Relaxed surfaces of BiSb3Sc4Pt4 (P-43m)

Miller indices refer to the conventional cell with roughly a = 6.4 Å. A slab's termination, or an adsorbate's site, needn't be the most stable one. Unless it was free, the lattice is the bulk crystal's, which may come from another functional.

A (110) slab (3 Bi, 12 Pt, 9 Sb and 12 Sc atoms), relaxed in r2SCAN with the first 12 atoms held:
36
Lattice="6.3847 0 0 0 9.0293 0 0 0 26.228" pbc="T T F"
Bi 0 0 11.965
Sc 3.192 0 11.965
Pt 4.759 2.299 11.965
Sb 0 4.515 11.965
Sc 3.192 4.515 11.965
Pt 4.759 6.731 11.965
Sc 0 2.257 14.222
Sb 3.192 2.257 14.222
Pt 1.625 4.515 14.181
Sc 0 6.772 14.222
Sb 3.192 6.772 14.222
Pt 1.625 0 14.263
Bi 0.165 4.515 7.147
Sb 0.121 0 7.279
Sc 3.286 0 7.561
Sc 3.333 4.515 7.604
Pt 4.832 2.226 7.674
Pt 4.832 6.803 7.674
Pt 1.671 0 9.688
Sc 0.016 2.271 9.68
Sb 3.165 2.258 9.729
Pt 1.642 4.515 9.739
Sc 0.016 6.758 9.68
Sb 3.165 6.771 9.729
Sc 3.197 0 16.509
Sb 6.36 0 16.464
Pt 4.797 2.21 16.455
Sc 3.191 4.515 16.504
Bi 6.356 4.515 16.474
Pt 4.797 6.819 16.455
Pt 1.637 0 18.53
Sc 0.1 2.244 18.63
Pt 1.714 4.515 18.579
Sc 0.1 6.786 18.63
Sb 3.322 2.244 18.915
Sb 3.322 6.785 18.915

A (110) slab (3 Bi, 12 Pt, 9 Sb and 12 Sc atoms), relaxed in r2SCAN:
36
Lattice="6.3847 0 0 0 9.0293 0 0 0 28.4439" pbc="T T F"
Sb 3.493 6.624 7.302
Sc 0.035 6.718 7.712
Pt 1.736 8.537 7.712
Bi 0.064 4.423 9.541
Sb 6.364 0.131 9.637
Sc 3.193 4.645 9.7
Pt 4.808 6.831 9.824
Sc 3.215 8.99 9.769
Pt 4.708 2.273 9.928
Pt 1.584 0.042 11.928
Sb 3.071 2.315 11.974
Sc 6.319 2.325 11.964
Pt 1.581 4.577 11.999
Sb 3.154 6.814 11.987
Sc 6.366 6.815 11.966
Sc 3.139 0.046 14.222
Bi 6.324 0.058 14.222
Pt 4.679 2.355 14.222
Sc 3.131 4.574 14.222
Sb 6.328 4.566 14.222
Pt 4.715 6.78 14.222
Pt 1.581 4.577 16.445
Pt 1.584 0.042 16.516
Sb 3.071 2.315 16.469
Sc 6.319 2.325 16.48
Sb 3.154 6.814 16.457
Sc 6.366 6.815 16.478
Pt 4.708 2.273 18.516
Pt 4.808 6.831 18.619
Sc 3.193 4.645 18.744
Sc 3.215 8.99 18.675
Sb 6.364 0.131 18.807
Bi 0.064 4.423 18.903
Sc 0.035 6.718 20.732
Pt 1.736 8.537 20.732
Sb 3.493 6.624 21.142

A (100) slab (2 Bi, 8 Pt, 6 Sb and 8 Sc atoms), relaxed in r2SCAN with the first 10 atoms held:
24
Lattice="6.3847 0 0 0 6.3847 0 0 0 27.6693" pbc="T T F"
Bi 0 0 12.209
Sc 3.192 0 12.209
Sc 0 3.192 12.209
Sb 3.192 3.192 12.209
Pt 1.625 1.625 13.835
Pt 4.759 4.759 13.835
Sc 0 0 15.402
Sb 3.192 0 15.402
Sb 0 3.192 15.402
Sc 3.192 3.192 15.402
Pt 4.802 4.802 7.935
Sb 3.076 0.111 8.927
Sb 0.111 3.076 8.927
Sc 0.042 0.042 9.088
Sc 3.162 3.162 9.084
Pt 4.753 1.633 10.624
Pt 1.633 4.753 10.624
Pt 4.789 1.595 16.931
Pt 1.595 4.789 16.931
Sc 3.167 0.017 18.475
Sc 0.017 3.167 18.475
Sb 3.362 3.362 18.65
Bi 6.245 6.245 18.845
Pt 1.684 1.684 19.727

A (111) slab (3 Bi, 12 Pt, 9 Sb and 12 Sc atoms), relaxed in r2SCAN with the first 12 atoms held:
36
Lattice="9.0293 0 0 4.5146 7.8196 0 0 0 24.1155" pbc="T T F"
Sc 0 0 11.136
Sc 4.515 0 11.136
Sc 2.257 3.91 11.136
Sc 6.772 3.91 11.136
Pt 2.216 1.279 12.041
Pt 6.813 1.279 12.041
Pt 4.515 5.261 12.041
Pt 9.029 5.213 12.108
Bi 4.515 2.607 12.979
Sb 9.029 2.607 12.979
Sb 6.772 6.516 12.979
Sb 11.287 6.516 12.979
Sc 4.515 2.607 7.543
Sc 9.029 2.583 7.578
Sc 6.751 6.528 7.578
Sc 11.307 6.528 7.578
Pt 4.515 0.053 8.343
Pt 2.303 3.883 8.343
Pt 6.726 3.883 8.343
Pt 0 0 8.363
Sb 2.258 1.304 9.28
Sb 6.771 1.304 9.28
Sb 4.515 5.212 9.28
Bi 9.029 5.213 9.267
Sc 2.232 1.289 14.868
Sc 6.797 1.289 14.868
Sc 4.515 5.242 14.868
Sc 9.029 5.213 14.85
Pt 9.029 2.64 15.692
Pt 6.801 6.499 15.692
Pt 11.257 6.499 15.692
Pt 4.515 2.607 15.785
Sb 4.515 0.005 16.508
Sb 2.262 3.907 16.508
Sb 6.767 3.907 16.508
Bi 0 0 16.777

A (210) slab (4 Bi, 16 Pt, 12 Sb and 16 Sc atoms), relaxed in r2SCAN with the first 14 atoms held:
48
Lattice="6.3847 0 0 0 14.2765 0 0 0 26.2689" pbc="T T F"
Pt 4.759 5.036 11.707
Pt 1.625 12.148 11.654
Sc 0 0 12.408
Sb 3.192 0 12.408
Sb 0 7.138 12.408
Sc 3.192 7.138 12.408
Pt 4.759 9.24 13.108
Pt 1.625 2.128 13.161
Sc 0 4.283 13.835
Sb 3.192 4.283 13.835
Bi 0 11.421 13.835
Sc 3.192 11.421 13.835
Pt 1.625 6.438 14.51
Pt 4.759 13.602 14.562
Pt 1.76 13.886 7.777
Sb 3.454 1.635 7.914
Bi 0.168 8.537 7.911
Sc 0.089 1.405 8.283
Sc 3.411 8.367 8.368
Pt 1.691 3.535 8.973
Pt 4.798 10.582 9.059
Sb 6.383 12.762 9.435
Sb 3.24 5.694 9.467
Sc 0.001 5.812 9.544
Sc 3.249 12.869 9.606
Pt 4.814 0.668 10.297
Pt 1.639 7.825 10.345
Sc 3.19 2.839 10.958
Bi 6.357 2.898 10.994
Sc 0.008 9.954 10.955
Sb 3.142 9.992 11.016
Sb 6.343 1.419 15.22
Sb 3.158 8.532 15.236
Sc 3.202 1.458 15.284
Sc 0.011 8.568 15.277
Pt 4.84 3.569 15.884
Pt 1.686 10.697 15.97
Sc 0.058 12.824 16.637
Sc 3.226 5.623 16.669
Sb 3.189 12.934 16.806
Bi 0.093 5.746 16.895
Pt 1.597 0.833 17.192
Pt 4.793 7.942 17.213
Sc 0.132 2.966 17.909
Sc 3.271 10.014 17.966
Sb 3.308 2.889 18.176
Sb 0.241 9.78 18.317
Pt 4.961 11.825 18.457

A (221) slab (5 Bi, 20 Pt, 15 Sb and 20 Sc atoms), relaxed in r2SCAN with the first 20 atoms held:
60
Lattice="9.0293 0 0 4.5146 13.5439 0 0 0 25.5411" pbc="T T F"
Pt 2.216 2.982 11.165
Pt 6.813 2.982 11.165
Bi 4.515 4.515 11.706
Sb 9.029 4.515 11.706
Sc 6.772 11.287 11.706
Sc 11.287 11.287 11.706
Pt 4.515 12.833 12.209
Pt 9.029 12.805 12.287
Sb 2.257 0.752 12.771
Sb 6.772 0.752 12.771
Sc 4.515 7.524 12.771
Sc 9.029 7.524 12.771
Pt 6.813 9.002 13.293
Pt 11.245 9.002 13.293
Sc 2.257 3.762 13.835
Sc 6.772 3.762 13.835
Bi 4.515 10.534 13.835
Sb 9.029 10.534 13.835
Pt 9.029 5.308 14.337
Pt 4.515 5.281 14.416
Sc 6.762 12.928 7.77
Sc 11.297 12.928 7.77
Pt 9.029 0.745 8.226
Pt 4.515 0.825 8.208
Sb 2.244 2.423 8.369
Sb 6.785 2.423 8.369
Sc 4.515 9.031 8.592
Sc 9.029 9.012 8.62
Pt 6.726 10.498 9.013
Pt 11.333 10.498 9.013
Sc 2.235 5.24 9.558
Sc 6.794 5.24 9.558
Sb 4.515 11.985 9.601
Bi 9.029 11.98 9.592
Pt 9.029 6.741 10.104
Pt 4.515 6.791 10.077
Sb 6.773 8.246 10.608
Sb 11.285 8.246 10.608
Sc 4.515 1.517 10.666
Sc 9.029 1.523 10.658
Sb 2.263 6.743 14.83
Sb 6.767 6.743 14.83
Sc 4.515 0.071 14.941
Sc 9.029 0.086 14.955
Pt 2.284 1.495 15.386
Pt 6.745 1.495 15.386
Sc 6.796 9.797 16.004
Sc 11.262 9.797 16.004
Sb 4.515 3.057 16.071
Bi 9.029 3.075 16.203
Pt 9.029 11.328 16.425
Pt 4.515 11.321 16.527
Sc 9.029 6.097 16.912
Sb 6.772 12.754 16.878
Sb 11.286 12.754 16.878
Sc 4.515 6.002 16.95
Pt 6.757 7.568 17.331
Pt 11.301 7.568 17.331
Sb 4.515 8.932 17.989
Bi 9.029 8.983 18.303
